Relaxed structures from a DFT study of F at the asymmetric 52.2° grain boundary (3 -4 0)/(2 -11 10) (Σ75) in fcc Ir

They can include metastable forms and reference structures, such as a clean host or a free molecule. Learned potentials proposed many of the starting structures, and made any amorphous part.

A form of the boundary (8 F and 237 Ir atoms), relaxed in r2SCAN:
245
Lattice="9.8028 0 0.0041 2.2622 11.3109 0.0073 2.4475 -3.1561 31.9472" pbc="T T T"
Ir 8.48 0.269 0.2
Ir 9.236 4.032 0.17
Ir 9.995 7.801 0.177
Ir 5.842 0.795 0.551
Ir 6.598 4.56 0.56
Ir 7.356 8.328 0.593
Ir 3.193 1.325 0.941
Ir 3.95 5.094 0.924
Ir 4.719 8.861 0.988
Ir 2.067 9.395 1.299
Ir 0.558 1.839 1.357
Ir 1.303 5.625 1.356
Ir 7.728 2.365 1.691
Ir 8.474 6.163 1.739
Ir 9.232 9.906 1.738
Ir 5.084 2.894 2.069
Ir 5.837 6.667 2.119
Ir 6.605 10.458 2.12
Ir 2.445 3.418 2.512
Ir 3.225 7.198 2.498
Ir 3.948 10.988 2.509
Ir 8.828 0.163 2.913
Ir 9.61 3.971 2.859
Ir 10.384 7.733 2.885
Ir 6.967 4.491 3.202
Ir 6.219 0.72 3.268
Ir 7.739 8.256 3.337
Ir 4.333 5.008 3.609
Ir 3.594 1.238 3.688
Ir 5.109 8.824 3.67
Ir 0.932 1.781 4.047
Ir 1.726 5.556 4.05
Ir 2.408 9.302 3.997
Ir 8.111 2.3 4.356
Ir 8.895 6.079 4.4
Ir 9.583 9.803 4.492
Ir 5.484 2.833 4.703
Ir 6.243 6.616 4.827
Ir 6.965 10.36 4.77
Ir 1.976 -0.423 5.125
Ir 2.861 3.359 5.139
Ir 3.586 7.136 5.2
Ir 10.11 3.969 5.548
Ir 9.12 0.081 5.581
Ir 10.726 7.614 5.601
Ir 7.437 4.429 5.756
F 5.668 0.6 6.184
Ir 4.75 4.863 6.181
Ir 8.109 8.048 6.19
Ir 5.428 8.658 6.32
Ir 2.766 9.217 6.569
F 2.014 0.849 6.766
Ir 8.71 2.29 6.849
Ir 2.229 5.46 6.841
F 3.844 2.126 7.016
Ir 10.005 9.592 7.362
F 6.185 10.424 7.362
Ir 6.401 6.374 7.458
Ir 6.456 3.512 7.812
Ir 6.833 0.791 7.865
Ir 9.883 6.885 7.976
Ir 10.242 4.073 8.131
Ir 3.886 7.411 8.341
Ir 10.601 1.392 8.384
Ir 4.229 4.706 8.688
Ir 3.513 10.116 8.651
Ir 4.615 2.011 8.873
Ir 7.688 8.004 9.02
Ir 4.995 -0.699 9.061
Ir 8.062 5.257 9.175
Ir 8.734 -0.195 9.414
Ir 8.385 2.498 9.375
Ir 11.406 8.487 9.505
Ir 11.766 5.796 9.569
Ir 2.36 3.107 9.801
Ir 2.747 0.422 10.004
Ir 5.789 6.383 10.142
Ir 5.373 9.034 10.088
Ir 6.123 3.669 10.373
Ir 6.474 0.941 10.477
Ir 9.151 9.598 10.595
Ir 9.531 6.917 10.677
Ir 9.896 4.203 10.842
Ir 10.298 1.518 10.994
Ir 3.48 7.444 11.16
Ir 12.886 10.136 11.173
Ir 3.862 4.786 11.346
Ir 4.23 2.092 11.507
Ir 4.612 -0.628 11.652
Ir 7.259 7.997 11.715
Ir 7.625 5.321 11.86
Ir 8.008 2.63 12.038
Ir 8.385 -0.058 12.153
Ir 11.029 8.556 12.246
Ir 11.397 5.878 12.337
Ir 1.984 3.189 12.527
Ir 2.356 0.497 12.685
Ir 4.997 9.103 12.778
Ir 5.367 6.429 12.885
Ir 5.747 3.742 13.046
Ir 6.124 1.043 13.17
Ir 8.772 9.658 13.28
Ir 9.151 6.974 13.404
Ir 9.521 4.294 13.534
Ir 9.897 1.604 13.685
Ir 10.273 -1.089 13.824
Ir 3.115 7.523 13.897
Ir 3.492 4.845 14.052
Ir 3.876 2.159 14.198
Ir 4.246 -0.542 14.323
Ir 6.887 8.086 14.43
Ir 7.261 5.394 14.548
Ir 7.634 2.705 14.707
Ir 8.019 0.02 14.819
Ir 10.662 8.634 14.927
Ir 11.036 5.947 15.052
Ir 11.416 3.259 15.197
Ir 1.986 0.568 15.341
Ir 4.626 9.185 15.441
Ir 5.003 6.499 15.571
Ir 5.374 3.81 15.737
Ir 5.754 1.12 15.86
Ir 6.132 -1.569 15.974
Ir 8.772 7.053 16.088
Ir 9.152 4.363 16.211
Ir 9.523 1.674 16.377
Ir 9.9 -1.012 16.507
Ir 12.539 7.604 16.607
Ir 3.11 4.913 16.751
Ir 3.49 2.226 16.896
Ir 3.864 -0.462 17.021
Ir 6.507 8.153 17.129
Ir 6.892 5.468 17.241
Ir 7.265 2.779 17.4
Ir 7.639 0.087 17.518
Ir 10.28 8.715 17.625
Ir 10.65 6.014 17.75
Ir 11.033 3.328 17.896
Ir 11.41 0.649 18.051
Ir 4.253 9.262 18.124
Ir 4.629 6.569 18.263
Ir 5.005 3.878 18.414
Ir 5.375 1.198 18.544
Ir 5.754 -1.486 18.668
Ir 8.402 7.129 18.778
Ir 8.778 4.431 18.902
Ir 9.159 1.744 19.063
Ir 9.529 -0.93 19.17
Ir 12.17 7.675 19.263
Ir 12.542 4.984 19.421
Ir 3.129 2.295 19.611
Ir 3.497 -0.383 19.702
Ir 6.141 8.231 19.795
Ir 6.518 5.542 19.91
Ir 6.9 2.852 20.088
Ir 7.266 0.176 20.233
Ir 9.914 8.801 20.296
Ir 10.295 6.081 20.441
Ir 10.664 3.387 20.602
Ir 1.64 -1.963 20.775
Ir 11.046 0.728 20.788
Ir 4.228 6.655 20.954
Ir 4.629 3.969 21.106
Ir 4.995 1.256 21.271
Ir 5.375 -1.425 21.353
Ir 8.052 7.232 21.471
Ir 8.403 4.503 21.575
Ir 8.737 1.789 21.806
Ir 9.153 -0.861 21.86
Ir 11.779 7.751 21.944
Ir 12.165 5.065 22.147
Ir 3.12 -0.314 22.443
Ir 2.76 2.377 22.378
Ir 5.792 8.367 22.534
Ir 6.141 5.674 22.573
Ir 6.464 2.916 22.773
Ir 6.838 0.169 22.928
Ir 9.531 8.872 22.887
Ir 9.91 6.161 23.075
Ir 11.013 -1.943 23.297
Ir 10.297 3.467 23.26
Ir 10.639 0.762 23.607
Ir 3.925 6.781 23.564
Ir 4.284 4.099 23.817
Ir 4.643 1.287 23.972
Ir 8.069 4.661 24.136
Ir 7.693 7.382 24.083
Ir 8.125 1.799 24.49
F 8.341 -2.251 24.586
Ir 4.52 -1.419 24.586
F 10.682 6.047 24.932
Ir 12.297 2.713 25.107
Ir 5.816 5.883 25.099
F 12.512 7.324 25.182
Ir 11.759 -1.044 25.379
Ir 9.098 -0.486 25.628
Ir 6.416 0.125 25.758
Ir 9.775 3.309 25.767
F 8.858 7.573 25.764
Ir 7.089 3.744 26.192
Ir 3.799 0.559 26.347
Ir 4.416 4.204 26.4
Ir 5.406 8.091 26.367
Ir 10.94 1.037 26.748
Ir 11.665 4.813 26.809
Ir 12.55 8.596 26.823
Ir 8.283 1.556 27.121
Ir 7.561 -2.188 27.178
Ir 9.041 5.34 27.245
Ir 4.943 -1.63 27.456
Ir 5.631 2.094 27.547
Ir 6.415 5.873 27.592
Ir 12.8 2.617 27.898
Ir 13.593 6.391 27.901
Ir 12.117 -1.129 27.951
Ir 9.416 -0.651 28.278
Ir 10.193 3.164 28.339
Ir 10.932 6.934 28.26
Ir 6.786 -0.084 28.61
Ir 7.559 3.682 28.746
Ir 8.307 7.452 28.68
Ir 5.698 8.01 29.035
Ir 4.142 0.44 29.063
Ir 4.915 4.202 29.089
Ir 10.578 -2.816 29.439
Ir 11.3 0.975 29.45
Ir 12.081 4.755 29.435
Ir 7.921 -2.286 29.828
Ir 8.689 1.505 29.829
Ir 9.442 5.278 29.879
Ir 5.294 -1.734 30.21
Ir 6.052 2.01 30.209
Ir 6.797 5.808 30.257
Ir 12.459 -1.222 30.649
Ir 13.223 2.547 30.592
Ir 13.968 6.334 30.591
Ir 9.807 -0.688 30.96
Ir 10.576 3.078 31.024
Ir 11.332 6.847 31.006
Ir 7.17 -0.156 31.355
Ir 7.928 3.613 31.388
Ir 8.684 7.378 31.397
Ir 6.046 7.903 31.748
Ir 4.53 0.371 31.771
Ir 5.29 4.141 31.778

The guest in the perfect crystal (1 F and 144 Ir atoms), relaxed in r2SCAN:
145
Lattice="14.1274 0 0 0.2616 14.1249 0 6.5404 -7.186 10.255" pbc="T T T"
Ir 0.004 0.008 0.002
Ir 9.156 12.658 0.146
Ir 11.773 13.391 0.074
Ir 6.544 11.923 0.218
Ir 3.924 11.184 0.287
Ir 12.826 9.715 0.432
Ir 1.31 10.452 0.36
Ir 10.207 8.977 0.491
Ir 7.601 8.251 0.574
Ir 2.363 6.755 0.705
Ir 5.002 7.578 0.676
Ir 13.803 6.077 0.819
Ir 8.635 4.553 0.93
Ir 11.231 5.295 0.858
Ir 6.001 3.819 1.002
Ir 0.79 2.352 1.14
Ir 12.285 1.604 1.215
Ir 9.678 0.867 1.284
Ir 4.447 -0.613 1.425
Ir 7.07 0.127 1.363
Ir 3.455 2.912 1.368
Ir 2.091 12.776 1.502
Ir 10.99 11.315 1.644
Ir 13.605 12.05 1.567
Ir 8.372 10.585 1.714
Ir 5.766 9.864 1.792
Ir 14.649 8.37 1.927
Ir 3.143 9.111 1.857
Ir 12.017 7.646 1.999
Ir 6.807 6.158 2.145
Ir 9.419 6.9 2.066
Ir 4.189 5.411 2.202
Ir 1.574 4.673 2.267
Ir 10.455 3.208 2.424
Ir 13.078 3.943 2.359
Ir 7.853 2.468 2.502
Ir 5.287 1.692 2.621
Ir 14.123 0.258 2.713
Ir 2.592 0.93 2.69
Ir 11.514 -0.473 2.781
Ir 6.285 -1.935 2.935
Ir 8.897 -1.209 2.857
Ir 3.925 11.44 2.995
Ir 12.823 9.97 3.133
Ir 15.438 10.701 3.066
Ir 10.191 9.241 3.189
Ir 7.585 8.501 3.278
Ir 2.359 7.017 3.413
Ir 4.974 7.768 3.354
Ir 13.866 6.291 3.489
Ir 8.632 4.81 3.634
Ir 11.248 5.545 3.557
Ir 6.027 4.081 3.708
Ir 14.904 2.605 3.847
Ir 12.294 1.867 3.918
Ir 3.413 3.342 3.863
Ir 9.681 1.124 3.99
Ir 4.448 -0.354 4.147
Ir 7.081 0.38 4.08
Ir 15.951 -1.096 4.22
Ir 10.729 -2.552 4.338
Ir 13.342 -1.815 4.274
Ir 8.368 10.839 4.415
Ir 5.752 10.1 4.489
Ir 14.657 8.627 4.626
Ir 17.267 9.361 4.56
Ir 12.04 7.884 4.686
Ir 6.802 6.418 4.842
Ir 9.415 7.145 4.756
Ir 4.189 5.681 4.925
Ir 13.088 4.221 5.047
Ir 15.71 4.937 4.983
Ir 10.465 3.468 5.125
Ir 7.85 2.716 5.201
Ir 5.24 1.994 5.292
Ir 14.126 0.527 5.414
Ir 16.73 1.265 5.352
Ir 11.515 -0.205 5.481
Ir 6.276 -1.688 5.628
Ir 8.908 -0.961 5.579
Ir 17.784 -2.428 5.701
Ir 12.566 -3.893 5.836
Ir 15.171 -3.172 5.778
Ir 10.207 9.481 5.828
Ir 7.579 8.756 5.98
Ir 16.484 7.283 6.126
Ir 4.968 8.016 6.052
Ir 13.884 6.534 6.18
Ir 8.629 5.054 6.325
Ir 11.252 5.797 6.257
Ir 6.022 4.34 6.415
Ir 17.53 3.602 6.507
Ir 12.306 2.15 6.61
Ir 14.909 2.872 6.551
Ir 9.685 1.398 6.693
Ir 18.557 -0.072 6.835
Ir 7.064 0.659 6.769
Ir 15.956 -0.818 6.905
Ir 13.349 -1.556 6.974
Ir 8.114 -3.038 7.138
Ir 10.732 -2.302 7.065
Ir 5.49 -3.768 7.188
Ir 16.998 -4.506 7.268
Ir 14.654 8.877 7.333
Ir 9.394 7.34 7.436
Ir 12.09 8.097 7.367
Ir 6.799 6.672 7.547
Ir 18.318 5.943 7.625
Ir 15.7 5.205 7.694
Ir 10.467 3.734 7.834
Ir 13.083 4.471 7.76
Ir 7.852 2.998 7.906
Ir 16.746 1.532 8.047
Ir 5.237 2.268 7.983
Ir 11.541 0.12 8.145
Ir 14.142 0.802 8.116
Ir 6.218 -1.383 8.288
Ir 8.904 -0.693 8.279
Ir 9.994 -4.592 8.361
Ir 17.772 -2.157 8.4
Ir 12.543 -3.629 8.547
Ir 15.174 -2.899 8.475
Ir 7.329 -5.098 8.689
Ir 18.826 -5.845 8.76
Ir 16.479 7.545 8.837
Ir 13.869 6.804 8.902
Ir 8.632 5.329 9.041
Ir 11.25 6.067 8.976
Ir 20.146 4.603 9.122
Ir 17.532 3.868 9.206
Ir 12.306 2.413 9.33
Ir 14.919 3.137 9.259
Ir 9.678 1.663 9.403
Ir 18.578 0.202 9.54
Ir 7.073 0.928 9.473
Ir 15.974 -0.54 9.612
Ir 10.947 -1.761 9.735
Ir 13.427 -1.262 9.685
Ir 7.782 -2.653 9.819
Ir 19.532 -3.523 9.904
F 9.679 -3.314 9.883
Ir 14.361 -4.977 10.046
Ir 16.976 -4.244 9.973
Ir 11.753 -5.71 10.118
Ir 9.163 -6.441 10.183

The guest in the perfect crystal (1 F and 144 Ir atoms), relaxed in r2SCAN:
145
Lattice="14.1274 0 0 0.2616 14.1249 0 6.5404 -7.186 10.255" pbc="T T T"
Ir 14.127 0.02 0.009
Ir 11.756 13.397 0.084
Ir 2.664 0.58 0.237
Ir 6.541 11.92 0.232
Ir 9.149 12.661 0.153
Ir 3.918 11.18 0.294
Ir 12.814 9.719 0.436
Ir 1.3 10.445 0.372
Ir 10.199 8.984 0.514
Ir 7.581 8.253 0.583
Ir 2.352 6.779 0.726
Ir 4.975 7.532 0.661
Ir 13.858 6.038 0.796
Ir 8.628 4.568 0.935
Ir 11.227 5.314 0.868
Ir 6.016 3.826 1.014
Ir 0.783 2.341 1.136
Ir 3.398 3.079 1.072
Ir 12.287 1.611 1.228
Ir 9.664 0.876 1.293
Ir 7.062 0.136 1.371
Ir 4.497 -0.64 1.49
Ir 13.594 12.051 1.582
Ir 2.063 12.723 1.559
Ir 8.367 10.585 1.727
Ir 10.985 11.32 1.65
Ir 5.756 9.859 1.804
Ir 14.647 8.369 1.935
Ir 3.134 9.108 1.864
Ir 12.032 7.639 2.002
Ir 6.794 6.169 2.147
Ir 9.4 6.91 2.058
Ir 4.183 5.436 2.223
Ir 15.695 4.685 2.282
Ir 10.457 3.213 2.426
Ir 13.075 3.96 2.358
Ir 7.842 2.479 2.503
Ir 5.236 1.749 2.577
Ir 14.113 0.274 2.716
Ir 2.622 1.01 2.732
Ir 11.503 -0.464 2.787
Ir 6.29 -1.952 2.949
Ir 8.89 -1.208 2.86
Ir 3.919 11.439 3.016
Ir 12.813 9.978 3.143
Ir 15.422 10.697 3.089
Ir 10.2 9.241 3.208
Ir 7.577 8.507 3.284
Ir 16.476 7.029 3.429
Ir 4.961 7.769 3.358
Ir 13.866 6.296 3.495
Ir 8.624 4.813 3.625
Ir 11.249 5.552 3.555
Ir 6.011 4.086 3.711
Ir 3.398 3.349 3.794
Ir 12.297 1.889 3.916
Ir 14.919 2.605 3.852
Ir 9.674 1.136 3.994
Ir 7.059 0.384 4.07
Ir 15.939 -1.067 4.221
Ir 4.449 -0.338 4.161
Ir 10.724 -2.537 4.35
Ir 13.335 -1.804 4.284
Ir 8.379 10.833 4.448
Ir 5.746 10.105 4.497
Ir 14.641 8.621 4.647
Ir 17.254 9.365 4.57
Ir 9.416 7.149 4.697
Ir 12.037 7.9 4.705
Ir 6.788 6.424 4.849
Ir 4.177 5.685 4.921
Ir 13.093 4.203 5.049
Ir 15.693 4.951 4.995
Ir 10.461 3.465 5.126
Ir 7.838 2.722 5.194
Ir 5.231 2.008 5.284
Ir 14.118 0.54 5.42
Ir 16.739 1.27 5.376
Ir 11.515 -0.182 5.479
Ir 6.274 -1.673 5.639
Ir 8.894 -0.934 5.562
Ir 17.766 -2.403 5.704
Ir 12.558 -3.888 5.843
Ir 15.165 -3.149 5.774
Ir 10.202 9.491 5.934
Ir 7.585 8.756 6.007
Ir 16.468 7.287 6.137
Ir 4.961 8.025 6.057
Ir 11.299 5.766 6.236
Ir 13.863 6.545 6.202
Ir 8.603 5.008 6.305
Ir 6.008 4.34 6.416
Ir 17.527 3.611 6.495
Ir 12.292 2.139 6.629
Ir 14.909 2.873 6.563
Ir 9.676 1.402 6.703
Ir 7.061 0.666 6.775
Ir 15.955 -0.8 6.916
Ir 18.573 -0.063 6.853
Ir 10.751 -2.212 7.014
Ir 13.351 -1.53 6.985
Ir 8.113 -3.025 7.148
Ir 5.427 -3.715 7.157
Ir 9.465 7.202 7.23
Ir 16.981 -4.489 7.269
Ir 14.645 8.894 7.344
Ir 12.014 8.164 7.416
Ir 18.296 5.948 7.63
Ir 6.8 6.695 7.558
Ir 15.688 5.214 7.706
Ir 10.459 3.735 7.845
Ir 13.079 4.472 7.772
Ir 7.841 2.997 7.91
Ir 19.355 2.271 7.991
Ir 14.128 0.806 8.128
Ir 16.741 1.536 8.076
Ir 11.515 0.082 8.199
Ir 6.282 -1.404 8.342
Ir 8.887 -0.668 8.272
Ir 17.788 -2.13 8.409
Ir 15.183 -2.872 8.481
Ir 10.156 -4.092 8.604
Ir 12.636 -3.594 8.554
Ir 6.991 -4.984 8.688
Ir 18.742 -5.855 8.773
F 8.888 -5.646 8.753
Ir 16.447 7.549 8.842
Ir 13.832 6.816 8.915
Ir 11.224 6.083 8.987
Ir 20.143 4.615 9.126
Ir 8.634 5.352 9.052
Ir 17.522 3.873 9.198
Ir 12.294 2.405 9.342
Ir 14.906 3.14 9.27
Ir 9.674 1.667 9.411
Ir 7.06 0.935 9.484
Ir 15.957 -0.541 9.615
Ir 18.575 0.198 9.557
Ir 13.35 -1.267 9.699
Ir 8.113 -2.763 9.829
Ir 10.751 -1.939 9.8
Ir 19.553 -3.441 9.944
Ir 16.981 -4.223 9.982
Ir 11.75 -5.699 10.126
Ir 14.384 -4.964 10.054

The guest in the perfect crystal (1 F and 143 Ir atoms), relaxed in r2SCAN:
144
Lattice="14.1274 0 0 0.2616 14.1249 0 6.5404 -7.186 10.255" pbc="T T T"
Ir 9.164 12.651 0.144
Ir 11.798 13.398 0.072
Ir 6.557 11.918 0.214
Ir 3.927 11.176 0.288
Ir 12.821 9.712 0.429
Ir 1.296 10.468 0.356
Ir 10.207 8.974 0.499
Ir 4.97 7.494 0.643
Ir 7.586 8.231 0.572
Ir 2.353 6.762 0.714
Ir 13.86 6.024 0.782
Ir 8.625 4.55 0.924
Ir 11.244 5.284 0.857
Ir 6.017 3.812 0.999
Ir 3.4 3.078 1.07
Ir 12.277 1.605 1.222
Ir 14.907 2.383 1.187
Ir 9.68 0.864 1.281
Ir 4.455 -0.615 1.434
Ir 7.067 0.131 1.356
Ir 2.099 12.764 1.506
Ir 10.994 11.312 1.636
Ir 13.615 12.069 1.557
Ir 8.373 10.568 1.713
Ir 5.759 9.834 1.781
Ir 14.648 8.363 1.923
Ir 3.137 9.099 1.853
Ir 12.032 7.625 1.995
Ir 9.416 6.891 2.065
Ir 4.182 5.416 2.21
Ir 6.798 6.151 2.151
Ir 15.689 4.662 2.274
Ir 10.462 3.206 2.424
Ir 13.071 3.95 2.358
Ir 7.842 2.469 2.495
Ir 2.594 0.984 2.623
Ir 5.228 1.731 2.569
Ir 14.12 0.256 2.727
Ir 11.526 -0.475 2.757
Ir 6.279 -1.947 2.92
Ir 8.895 -1.212 2.852
Ir 3.923 11.441 2.993
Ir 12.821 9.97 3.134
Ir 15.433 10.703 3.063
Ir 10.199 9.229 3.206
Ir 4.967 7.755 3.345
Ir 7.585 8.493 3.279
Ir 16.478 7.012 3.416
Ir 13.866 6.287 3.494
Ir 8.642 4.8 3.624
Ir 11.25 5.551 3.565
Ir 6.017 4.07 3.703
Ir 3.401 3.334 3.779
Ir 12.296 1.864 3.921
Ir 14.909 2.601 3.86
Ir 9.681 1.13 3.985
Ir 4.445 -0.346 4.136
Ir 7.065 0.39 4.062
Ir 15.957 -1.085 4.203
Ir 10.727 -2.555 4.343
Ir 13.34 -1.819 4.275
Ir 8.372 10.837 4.415
Ir 5.744 10.104 4.48
Ir 14.652 8.621 4.631
Ir 17.266 9.362 4.56
Ir 12.036 7.898 4.694
Ir 6.8 6.415 4.844
Ir 9.417 7.15 4.774
Ir 4.186 5.675 4.916
Ir 15.698 4.945 4.992
Ir 10.464 3.468 5.129
Ir 13.081 4.207 5.059
Ir 7.846 2.73 5.203
Ir 16.742 1.257 5.345
Ir 5.23 1.995 5.269
Ir 14.125 0.521 5.415
Ir 11.508 -0.214 5.484
Ir 6.28 -1.683 5.626
Ir 8.892 -0.962 5.563
Ir 17.792 -2.422 5.704
Ir 12.559 -3.897 5.843
Ir 15.181 -3.165 5.775
Ir 10.204 9.487 5.914
Ir 7.585 8.752 5.971
Ir 16.481 7.28 6.125
Ir 4.966 8.022 6.053
Ir 13.864 6.547 6.2
Ir 8.631 5.072 6.339
Ir 11.248 5.81 6.267
Ir 6.018 4.335 6.413
Ir 17.529 3.601 6.485
Ir 12.284 2.134 6.634
Ir 14.911 2.865 6.555
Ir 9.677 1.384 6.691
Ir 18.578 -0.072 6.845
Ir 7.063 0.653 6.768
Ir 15.958 -0.82 6.915
Ir 13.34 -1.56 6.983
Ir 8.1 -3.048 7.136
Ir 10.728 -2.293 7.051
Ir 5.484 -3.761 7.189
Ir 17.004 -4.505 7.266
Ir 14.647 8.886 7.338
Ir 12.031 8.147 7.405
Ir 6.794 6.668 7.531
Ir 9.398 7.404 7.499
Ir 18.332 5.946 7.642
Ir 15.698 5.202 7.695
Ir 10.464 3.728 7.838
Ir 13.083 4.467 7.766
Ir 7.845 2.995 7.908
Ir 5.234 2.26 7.979
Ir 14.127 0.783 8.107
Ir 16.742 1.521 8.052
Ir 11.509 0.046 8.194
Ir 6.275 -1.425 8.338
Ir 8.893 -0.688 8.261
Ir 17.788 -2.159 8.408
Ir 12.556 -3.637 8.55
Ir 15.167 -2.899 8.48
Ir 7.319 -5.076 8.639
Ir 9.941 -4.369 8.62
Ir 18.816 -5.844 8.753
Ir 16.481 7.544 8.833
Ir 13.869 6.81 8.903
Ir 8.641 5.314 9.039
Ir 11.255 6.062 8.969
Ir 6.028 4.622 9.126
Ir 17.535 3.865 9.191
Ir 12.301 2.385 9.334
Ir 14.913 3.121 9.262
Ir 9.679 1.65 9.403
Ir 18.572 0.178 9.547
Ir 7.062 0.918 9.475
Ir 15.955 -0.559 9.617
Ir 13.342 -1.295 9.686
Ir 8.108 -2.765 9.832
Ir 10.723 -2.031 9.76
Ir 19.621 -3.534 9.905
Ir 14.379 -4.984 10.046
Ir 17.006 -4.24 9.971
Ir 11.745 -5.721 10.115
F 6.891 -6.766 10.211
Ir 9.212 -6.465 10.189
